Relaxed surfaces of LiRh2Al (Fm-3m)

Miller indices refer to the conventional cell with roughly a = 5.9 Å. A slab's termination, or an adsorbate's site, needn't be the most stable one. Unless it was free, the lattice is the bulk crystal's, which may come from another functional.

A (110) slab (7 Al, 7 Li and 14 Rh atoms), relaxed in r2SCAN:
28
Lattice="4.1511 0 0 0 5.8706 0 0 0 26.7934" pbc="T T F"
Li 0 2.935 6.788
Rh 2.076 1.463 7.246
Rh 2.076 4.408 7.246
Al 0 0 7.288
Li 2.076 0 9.267
Rh 0 1.504 9.252
Al 2.076 2.935 9.267
Rh 0 4.366 9.252
Al 0 0 11.306
Rh 2.076 1.466 11.323
Li 0 2.935 11.343
Rh 2.076 4.404 11.323
Li 2.076 0 13.397
Rh 0 1.462 13.397
Al 2.076 2.935 13.397
Rh 0 4.409 13.397
Al 0 0 15.487
Rh 2.076 1.466 15.471
Li 0 2.935 15.45
Rh 2.076 4.404 15.471
Li 2.076 0 17.527
Rh 0 1.504 17.541
Al 2.076 2.935 17.526
Rh 0 4.366 17.541
Al 0 0 19.506
Rh 2.076 1.463 19.547
Rh 2.076 4.408 19.547
Li 0 2.935 20.006

A (111) slab (5 Al, 5 Li and 10 Rh atoms), relaxed in r2SCAN with the first 10 atoms held:
20
Lattice="4.1511 0 0 -2.0756 3.595 0 0 0 30.4396" pbc="T T F"
Rh 0 0 11.407
Al 0 2.397 12.254
Rh 2.076 1.198 13.101
Li 0 0 13.949
Rh 0 2.397 14.796
Al 2.076 1.198 15.643
Rh 0 0 16.491
Li 0 2.397 17.338
Rh 2.076 1.198 18.186
Al 0 0 19.033
Li 0 2.397 6.953
Rh 2.076 1.198 8.128
Al 0 0 8.899
Rh 0 2.397 9.679
Li 2.076 1.198 10.588
Rh 0 2.397 19.843
Li 2.076 1.198 20.729
Rh 0 0 21.577
Al 0 2.397 22.339
Rh 2.076 1.198 23.19

A (331) slab (16 Al, 16 Li and 32 Rh atoms), relaxed in r2SCAN:
64
Lattice="4.1511 0 0 0 18.0944 0 0 0 25.1144" pbc="T T F"
Li 0 2.964 7.015
Rh 2.076 1.346 7.626
Rh 0 10.448 7.596
Al 0 0.006 7.981
Al 2.076 9.09 8.013
Li 2.076 6.103 8.084
Li 0 15.111 8.069
Rh 0 7.644 8.28
Rh 2.076 16.648 8.272
Rh 0 4.807 8.917
Rh 2.076 13.823 8.887
Al 2.076 3.317 9.2
Al 0 12.362 9.227
Rh 0 1.949 9.527
Rh 2.076 11.004 9.541
Li 2.076 0.474 9.906
Li 0 9.545 9.891
Rh 0 17.096 10.234
Rh 2.076 8.064 10.252
Al 0 6.681 10.576
Al 2.076 15.696 10.562
Rh 2.076 5.256 10.825
Rh 0 14.304 10.834
Li 0 3.824 11.218
Li 2.076 12.877 11.206
Rh 2.076 2.389 11.564
Rh 0 11.434 11.574
Al 0 0.941 11.891
Al 2.076 9.996 11.893
Rh 0 8.587 12.226
Rh 2.076 17.623 12.222
Li 2.076 7.142 12.559
Li 0 16.191 12.556
Rh 0 5.709 12.892
Rh 2.076 14.745 12.888
Al 2.076 4.297 13.223
Al 0 13.337 13.221
Rh 2.076 11.898 13.541
Rh 0 2.849 13.55
Li 2.076 1.414 13.896
Li 0 10.455 13.908
Rh 2.076 9.028 14.281
Rh 0 18.076 14.29
Al 2.076 16.651 14.538
Al 0 7.636 14.553
Rh 2.076 6.237 14.88
Rh 0 15.268 14.862
Li 0 4.763 15.209
Li 2.076 13.787 15.223
Rh 2.076 3.288 15.588
Rh 0 12.328 15.574
Al 0 1.921 15.915
Al 2.076 10.97 15.887
Rh 2.076 0.431 16.198
Rh 0 9.509 16.227
Rh 0 6.684 16.842
Rh 2.076 15.688 16.835
Li 2.076 8.221 17.046
Li 0 17.229 17.031
Al 2.076 5.232 17.133
Al 0 14.243 17.101
Rh 0 3.891 17.488
Rh 2.076 12.884 17.518
Li 2.076 2.274 18.099

A (100) slab (5 Al, 5 Li and 10 Rh atoms), relaxed in r2SCAN with the first 8 atoms held:
20
Lattice="4.1511 0 0 0 4.1511 0 0 0 27.5488" pbc="T T F"
Al 0 0 11.573
Li 2.076 2.076 11.573
Rh 2.076 0 13.041
Rh 0 2.076 13.041
Li 0 0 14.508
Al 2.076 2.076 14.508
Rh 2.076 0 15.976
Rh 0 2.076 15.976
Rh 2.076 0 7.279
Rh 0 2.076 7.279
Li 0 0 8.654
Al 2.076 2.076 8.667
Rh 2.076 0 10.119
Rh 0 2.076 10.119
Li 2.076 2.076 17.419
Al 0 0 17.464
Rh 2.076 0 18.952
Rh 0 2.076 18.952
Al 2.076 2.076 20.155
Li 0 0 20.6

A (210) slab (16 Al, 16 Li and 32 Rh atoms), relaxed in r2SCAN:
64
Lattice="5.8706 0 0 0 13.127 0 0 0 24.8416" pbc="T T F"
Li 2.935 4.067 6.95
Al 0 3.655 7.471
Rh 1.567 1.89 7.926
Rh 4.303 1.89 7.926
Rh 1.449 8.662 8.025
Rh 4.422 8.662 8.025
Li 0 6.542 8.226
Li 2.935 12.815 8.162
Al 2.935 6.67 8.586
Al 0 13.112 8.575
Rh 1.508 4.631 9.088
Rh 4.363 4.631 9.088
Rh 1.419 11.06 9.136
Rh 4.451 11.06 9.136
Li 0 2.587 9.839
Al 2.935 2.653 9.854
Li 2.935 9.16 9.926
Al 0 9.145 9.953
Rh 1.504 0.615 10.44
Rh 4.367 0.615 10.44
Rh 1.445 7.189 10.473
Rh 4.426 7.189 10.473
Al 2.935 11.777 11.045
Al 0 5.221 11.072
Li 2.935 5.239 11.111
Li 0 11.797 11.067
Rh 1.464 3.283 11.797
Rh 4.406 3.283 11.797
Rh 1.468 9.855 11.834
Rh 4.403 9.855 11.834
Al 0 1.307 12.389
Li 2.935 1.316 12.394
Li 0 7.872 12.448
Al 2.935 7.882 12.453
Rh 1.471 5.906 13.045
Rh 4.399 5.906 13.045
Rh 1.467 12.461 13.007
Rh 4.403 12.461 13.007
Li 0 3.95 13.731
Al 2.935 3.968 13.77
Al 0 10.539 13.796
Li 2.935 10.519 13.774
Rh 1.49 2 14.368
Rh 4.38 2 14.368
Rh 1.431 8.574 14.401
Rh 4.439 8.574 14.401
Li 0 0.029 14.916
Al 2.935 0.044 14.889
Al 0 6.536 14.988
Li 2.935 6.602 15.002
Rh 1.516 11.256 15.705
Rh 4.355 11.256 15.705
Rh 1.427 4.558 15.753
Rh 4.443 4.558 15.753
Al 0 2.519 16.255
Al 2.935 9.204 16.267
Li 2.935 2.647 16.616
Li 0 9.501 16.679
Rh 1.487 0.527 16.816
Rh 4.384 0.527 16.816
Rh 1.368 7.299 16.915
Rh 4.503 7.299 16.915
Al 2.935 5.534 17.371
Li 0 5.122 17.892
